Relaxed structures from a DFT study of these cases:
- Si in place of one Al atom in the top plane of the Al-terminated NiAl(100) surface
- Si in place of one Al atom 2.9 Å below the Al-terminated NiAl(100) surface
- Si in place of one Al atom 5.7 Å below the Al-terminated NiAl(100) surface

They can include metastable forms, forms that only their symmetry keeps from distorting, and reference structures, such as a clean host or a free molecule. Many lattices were held, and may come from another functional. Learned potentials proposed many of the starting structures, and made any amorphous part.

A slab (39 Al, 32 Ni and 1 Si atoms), relaxed in rev-vdW-DF2 with the first 24 atoms held:
72
Lattice="8.1419 0 0 0 8.1419 0 0 0 25" pbc="T T F"
Al 2.035 0 5.5
Al 6.106 0 5.5
Al 0 2.035 5.5
Al 4.071 2.035 5.5
Al 2.035 4.071 5.5
Al 6.106 4.071 5.5
Al 0 6.106 5.5
Al 4.071 6.106 5.5
Ni 0 0 6.939
Ni 4.071 0 6.939
Ni 2.035 2.035 6.939
Ni 6.106 2.035 6.939
Ni 0 4.071 6.939
Ni 4.071 4.071 6.939
Ni 2.035 6.106 6.939
Ni 6.106 6.106 6.939
Al 2.035 0 8.379
Al 6.106 0 8.379
Al 0 2.035 8.379
Al 4.071 2.035 8.379
Al 2.035 4.071 8.379
Al 6.106 4.071 8.379
Al 0 6.106 8.379
Al 4.071 6.106 8.379
Ni 2.033 2.036 9.832
Ni 6.108 2.035 9.831
Ni 0 4.072 9.839
Ni 4.071 4.073 9.831
Ni 2.034 6.107 9.839
Ni 6.107 6.106 9.839
Ni 0 8.14 9.839
Ni 4.071 8.14 9.831
Al 4.071 2.036 11.249
Al 2.036 0.001 11.255
Al 6.107 -0.001 11.254
Al -0.001 2.035 11.257
Al 2.035 4.071 11.254
Al 6.106 4.07 11.255
Al -0.001 6.106 11.261
Al 4.07 6.106 11.258
Ni 0.001 0.003 12.685
Ni 4.072 0.003 12.667
Ni 2.038 2.036 12.667
Ni 6.104 2.034 12.667
Ni 4.07 4.069 12.667
Ni 8.141 4.067 12.685
Ni 2.038 6.107 12.684
Ni 6.102 6.105 12.685
Al 2.046 0.009 14.121
Al 6.099 0.007 14.121
Al 0 2.034 14.135
Al 4.072 2.035 14.126
Al 2.043 4.064 14.121
Al 6.096 4.06 14.12
Al 0 6.105 14.124
Al 4.069 6.107 14.134
Ni 4.076 0.004 15.627
Ni 2.04 2.039 15.624
Ni 6.105 2.032 15.628
Ni 4.067 4.069 15.624
Ni 8.138 4.089 15.599
Ni 2.012 6.11 15.602
Ni 6.125 6.102 15.595
Ni 0.005 8.118 15.6
Si 8.138 6.103 16.941
Al 0.002 2.034 16.993
Al 4.072 2.037 16.979
Al 2.013 4.094 16.977
Al 6.123 4.089 16.976
Al 4.071 6.106 16.992
Al 2.02 8.126 16.976
Al 6.13 8.116 16.976

A slab (39 Al, 32 Ni and 1 Si atoms), relaxed in rev-vdW-DF2 with the first 24 atoms held:
72
Lattice="8.1419 0 0 0 8.1419 0 0 0 25" pbc="T T F"
Al 2.035 0 5.5
Al 6.106 0 5.5
Al 0 2.035 5.5
Al 4.071 2.035 5.5
Al 2.035 4.071 5.5
Al 6.106 4.071 5.5
Al 0 6.106 5.5
Al 4.071 6.106 5.5
Ni 0 0 6.939
Ni 4.071 0 6.939
Ni 2.035 2.035 6.939
Ni 6.106 2.035 6.939
Ni 0 4.071 6.939
Ni 4.071 4.071 6.939
Ni 2.035 6.106 6.939
Ni 6.106 6.106 6.939
Al 2.035 0 8.379
Al 6.106 0 8.379
Al 0 2.035 8.379
Al 4.071 2.035 8.379
Al 2.035 4.071 8.379
Al 6.106 4.071 8.379
Al 0 6.106 8.379
Al 4.071 6.106 8.379
Ni 4.071 0.006 9.834
Ni 2.038 2.035 9.836
Ni 6.104 2.036 9.836
Ni 0 4.073 9.836
Ni 4.071 4.065 9.834
Ni 2.029 6.106 9.834
Ni 6.112 6.106 9.834
Ni 0 8.139 9.836
Al 0 2.035 11.228
Al 4.071 6.106 11.242
Al 2.032 0.003 11.253
Al 6.109 0.003 11.253
Al 4.071 2.035 11.267
Al 2.032 4.067 11.253
Al 6.109 4.068 11.253
Al 0 6.106 11.267
Ni -0.001 0.044 12.706
Ni 1.99 2.035 12.706
Ni 6.15 2.036 12.706
Ni -0.001 4.027 12.706
Ni 4.07 4.077 12.658
Ni 2.041 6.106 12.657
Ni 6.1 6.106 12.657
Ni 4.07 8.136 12.658
Al 4.07 2.035 14.113
Si 8.141 2.035 14.092
Al 2.067 4.104 14.111
Al 6.072 4.104 14.111
Al 4.07 6.106 14.126
Al 8.141 6.106 14.113
Al 2.067 8.108 14.111
Al 6.072 8.109 14.111
Ni 8.14 0.068 15.497
Ni 1.966 2.035 15.497
Ni 6.173 2.035 15.497
Ni 8.141 4.003 15.498
Ni 4.069 0.006 15.648
Ni 4.07 4.064 15.648
Ni 2.028 6.106 15.649
Ni 6.111 6.106 15.648
Al 4.069 2.035 16.939
Al 8.14 6.106 16.939
Al 1.998 0.036 16.953
Al 6.141 0.036 16.952
Al 8.141 2.035 17.026
Al 1.998 4.035 16.953
Al 6.141 4.035 16.952
Al 4.069 6.106 16.962

A slab (39 Al, 32 Ni and 1 Si atoms), relaxed in rev-vdW-DF2 with the first 24 atoms held:
72
Lattice="8.1419 0 0 0 8.1419 0 0 0 25" pbc="T T F"
Al 2.035 0 5.5
Al 6.106 0 5.5
Al 0 2.035 5.5
Al 4.071 2.035 5.5
Al 2.035 4.071 5.5
Al 6.106 4.071 5.5
Al 0 6.106 5.5
Al 4.071 6.106 5.5
Ni 0 0 6.939
Ni 4.071 0 6.939
Ni 2.035 2.035 6.939
Ni 6.106 2.035 6.939
Ni 0 4.071 6.939
Ni 4.071 4.071 6.939
Ni 2.035 6.106 6.939
Ni 6.106 6.106 6.939
Al 2.035 0 8.379
Al 6.106 0 8.379
Al 0 2.035 8.379
Al 4.071 2.035 8.379
Al 2.035 4.071 8.379
Al 6.106 4.071 8.379
Al 0 6.106 8.379
Al 4.071 6.106 8.379
Ni 2.035 2.03 9.824
Ni 4.076 4.071 9.824
Ni 8.137 4.071 9.824
Ni 2.035 6.112 9.824
Ni 4.12 0 9.865
Ni 8.093 0 9.865
Ni 6.106 1.987 9.865
Ni 6.106 6.155 9.865
Al 2.035 0 11.242
Si 6.106 0 11.239
Al 0.019 2.054 11.242
Al 4.052 2.054 11.242
Al 2.036 4.071 11.243
Al 6.107 4.071 11.242
Al 0.019 6.087 11.242
Al 4.052 6.088 11.242
Ni 4.128 0 12.616
Ni 8.084 0 12.616
Ni 6.106 1.978 12.616
Ni 6.107 6.164 12.616
Ni 2.035 2.03 12.662
Ni 4.077 4.071 12.662
Ni 8.137 4.07 12.662
Ni 2.036 6.112 12.662
Al 2.035 0 14.087
Al 6.106 0 14.13
Al 4.078 2.029 14.098
Al 8.133 2.027 14.099
Al 2.036 4.071 14.098
Al 6.107 4.071 14.087
Al 4.08 6.115 14.099
Al 8.135 6.113 14.098
Ni 4.071 0.003 15.603
Ni 2.034 2.031 15.571
Ni 6.105 2.034 15.604
Ni 4.076 4.073 15.572
Ni 8.139 4.069 15.571
Ni 2.037 6.111 15.571
Ni 6.108 6.107 15.605
Ni 8.14 8.139 15.605
Al 2.035 0 16.946
Al 0.008 2.042 16.949
Al 4.061 2.046 16.949
Al 2.037 4.071 16.94
Al 6.108 4.07 16.946
Al 0.011 6.095 16.949
Al 4.063 6.1 16.949
Al 6.105 0 16.967
